Relaxed structures: P63/m Si3N4(10-10) on Amm2 BaTiO3(010)

2 cells of Si3N4(10-10) on 2 of BaTiO3(010), with [0001] along [001]; the film is strained by +4.6% and −2.1% in the plane and −1.4% along its normal. The learned potential PET-MAD placed the film on the substrate, for up to three pairs of terminations. DFT then relaxed up to 6 Å on each side of the interface, with the rest of the substrate held and the rest of the film rigid, and the same atoms of each slab alone.

The interface (14 Ba, 48 N, 42 O, 36 Si and 14 Ti atoms), relaxed in r2SCAN+rVV10:
154
Lattice="0 5.6833 0 -7.9432 0 0 0 0 53.76" pbc="T T F"
O -5.959 1.417 7.387
O -1.988 1.417 7.387
Ba -7.94 0.006 8.447
Ba -3.968 0.006 8.447
O -3.977 3.015 8.544
O -0.005 3.015 8.544
Ti -5.948 2.628 8.63
Ti -1.976 2.628 8.63
O -5.961 4.432 9.931
O -1.989 4.432 9.931
O -5.957 1.513 10.05
O -1.985 1.513 10.05
O -3.975 0.065 11.38
O -0.003 0.065 11.38
Ba -7.94 2.854 11.43
Ba -3.969 2.854 11.43
Ti -5.951 5.599 11.376
Ti -1.98 5.599 11.376
O -5.957 1.513 12.84
O -1.986 1.513 12.84
O -5.957 4.354 12.793
O -1.986 4.354 12.793
Ba -3.972 0.007 14.234
Ba 0 0.007 14.234
Ti -5.957 2.783 14.234
Ti -1.986 2.783 14.234
O -3.972 2.919 14.234
O 0 2.919 14.234
O -5.957 1.513 15.628
O -1.986 1.513 15.628
O -5.957 4.354 15.674
O -1.986 4.354 15.674
O -3.972 0.078 17.068
O 0 0.078 17.068
Ba -3.972 2.849 17.068
Ba 0 2.849 17.068
Ti -5.957 5.625 17.068
Ti -1.986 5.625 17.068
O -5.957 1.513 18.508
O -1.986 1.513 18.508
O -5.957 4.354 18.462
O -1.986 4.354 18.462
Ba -3.972 0.007 19.902
Ba 0 0.007 19.902
Ti -5.957 2.783 19.902
Ti -1.986 2.783 19.902
O -3.972 2.919 19.902
O 0 2.919 19.902
O -1.973 1.521 21.247
O -5.96 1.508 21.314
O -5.945 4.343 21.374
O -1.975 4.354 21.405
O -3.973 0.099 22.684
Ba -3.953 2.874 22.706
Ba -0.012 2.881 22.683
Ti -5.977 5.625 22.726
O -7.858 0.052 22.805
Ti -2.105 5.634 22.827
O -1.944 1.619 23.95
O -5.946 1.476 24.195
O -5.896 4.338 24.233
O -2.071 4.514 24.275
Ti -5.866 2.784 25.372
Ti -1.948 2.644 25.454
O -0.048 3.07 25.483
Ba -7.897 0.018 25.589
O -4.011 2.92 25.644
O -1.852 1.316 26.548
Ba -3.858 5.624 26.739
O -6.201 1.797 27.036
Si -6.502 1.985 28.632
N -2.744 3.488 28.884
N -2.768 0.595 29.018
N -0.223 2.017 29.088
N -0.232 4.866 29.117
N -5.66 3.421 29.173
N -5.666 0.582 29.274
Si -6.517 4.837 29.347
Si -1.212 3.413 29.527
Si -1.205 0.633 29.565
Si -3.984 3.427 29.988
Si -4.017 0.602 30.093
N -4.09 2.039 31.014
N -4.156 4.831 31.005
N -1.183 0.597 31.331
N -1.202 3.436 31.31
Si -1.212 2.02 32.295
Si -1.221 4.855 32.289
Si -4.259 2.023 32.723
Si -4.267 4.85 32.722
N -5.154 0.596 33.149
N -7.664 2.016 33.241
N -5.155 3.434 33.172
N -7.66 4.854 33.226
N -2.63 4.859 33.347
N -2.624 2.021 33.352
Si -6.805 0.593 33.741
Si -6.805 3.434 33.741
Si -2.439 2.024 35.075
Si -2.439 4.866 35.075
N -6.604 0.598 35.463
N -6.604 3.44 35.463
N -1.573 0.604 35.565
N -1.573 3.445 35.565
N -4.084 2.022 35.697
N -4.084 4.863 35.697
Si -4.981 0.601 36.129
Si -4.981 3.442 36.129
Si -0.077 0.602 36.494
Si -0.077 3.443 36.494
N -0.08 2.023 37.458
N -0.08 4.865 37.458
N -5.189 0.595 37.848
N -5.189 3.437 37.848
Si -5.194 2.017 38.813
Si -5.194 4.858 38.813
Si -0.292 2.018 39.178
Si -0.292 4.859 39.178
N -1.191 0.598 39.604
N -1.191 3.44 39.604
N -3.697 2.014 39.74
N -3.697 4.855 39.74
N -6.612 2.023 39.842
N -6.612 4.864 39.842
Si -2.833 0.593 40.231
Si -2.833 3.434 40.231
Si -6.411 2.024 41.565
Si -6.411 4.866 41.565
N -2.633 0.6 41.96
N -2.633 3.441 41.96
N -5.554 0.603 42.063
N -5.554 3.444 42.063
N -0.112 2.021 42.179
N -0.112 4.863 42.179
Si -1.004 0.6 42.606
Si -1.004 3.441 42.606
Si -4.056 0.601 42.981
Si -4.056 3.443 42.981
N -4.088 2.022 43.947
N -4.088 4.864 43.947
N -1.146 0.6 44.336
N -1.146 3.442 44.336
Si -1.347 2.02 45.305
Si -1.347 4.862 45.305
Si -4.091 2.022 45.703
Si -4.091 4.863 45.703
Si -6.733 0.599 46.143
N -5.09 0.601 46.118
N -7.599 2.02 46.145
Si -6.733 3.441 46.143
N -5.09 3.443 46.118
N -7.599 4.862 46.145
N -2.595 2.025 46.365
N -2.595 4.867 46.365

The strained slab of P63/m Si3N4(10-10) alone (48 N and 36 Si atoms), relaxed in r2SCAN+rVV10:
84
Lattice="0 5.6833 0 -7.9432 0 0 0 0 30.72" pbc="T T F"
N -2.648 0.581 6.644
N -2.648 3.423 6.644
N -5.578 0.581 6.83
N -5.578 3.423 6.83
Si -6.449 2.002 6.877
N -0.15 2.002 6.902
Si -6.449 4.843 6.878
N -0.15 4.844 6.902
Si -1.165 0.581 7.3
Si -1.165 3.423 7.3
Si -3.888 0.581 7.692
Si -3.888 3.422 7.692
N -4.125 2.002 8.668
N -4.125 4.843 8.668
N -1.161 0.581 9.064
N -1.161 3.423 9.064
Si -1.198 2.002 10.026
Si -1.198 4.844 10.026
Si -4.253 2.002 10.396
Si -4.253 4.844 10.396
N -5.147 0.581 10.834
N -5.147 3.422 10.834
N -7.647 2.001 10.955
N -7.647 4.842 10.955
N -2.624 2.005 11.053
N -2.624 4.847 11.053
Si -6.788 0.579 11.449
Si -6.788 3.421 11.449
Si -2.423 2.01 12.783
Si -2.423 4.852 12.783
N -6.587 0.584 13.171
N -6.587 3.426 13.171
N -1.556 0.59 13.273
N -1.556 3.432 13.273
N -4.067 2.008 13.405
N -4.067 4.849 13.405
Si -4.965 0.587 13.836
Si -4.965 3.429 13.836
Si -0.06 0.588 14.202
Si -0.06 3.43 14.202
N -0.063 2.009 15.166
N -0.063 4.851 15.166
N -5.173 0.581 15.556
N -5.173 3.423 15.556
Si -5.178 2.003 16.52
Si -5.178 4.845 16.52
Si -0.275 2.004 16.885
Si -0.275 4.846 16.885
N -1.175 0.584 17.312
N -1.175 3.426 17.312
N -3.681 2 17.448
N -3.681 4.842 17.448
N -6.595 2.009 17.549
N -6.595 4.851 17.549
Si -2.817 0.579 17.939
Si -2.817 3.421 17.939
Si -6.394 2.01 19.272
Si -6.394 4.852 19.272
N -2.616 0.586 19.668
N -2.616 3.428 19.668
N -5.538 0.589 19.771
N -5.538 3.431 19.771
N -0.096 2.007 19.887
N -0.096 4.849 19.887
Si -0.988 0.586 20.314
Si -0.988 3.428 20.314
Si -4.04 0.588 20.689
Si -4.04 3.429 20.689
N -4.072 2.009 21.654
N -4.072 4.85 21.654
N -1.129 0.586 22.044
N -1.129 3.428 22.044
Si -1.331 2.007 23.013
Si -1.331 4.848 23.013
Si -4.075 2.008 23.411
Si -4.075 4.85 23.411
N -5.074 0.588 23.826
N -5.074 3.429 23.826
Si -6.716 0.586 23.851
N -7.583 2.007 23.853
Si -6.716 3.427 23.851
N -7.583 4.848 23.853
N -2.579 2.011 24.073
N -2.579 4.853 24.073
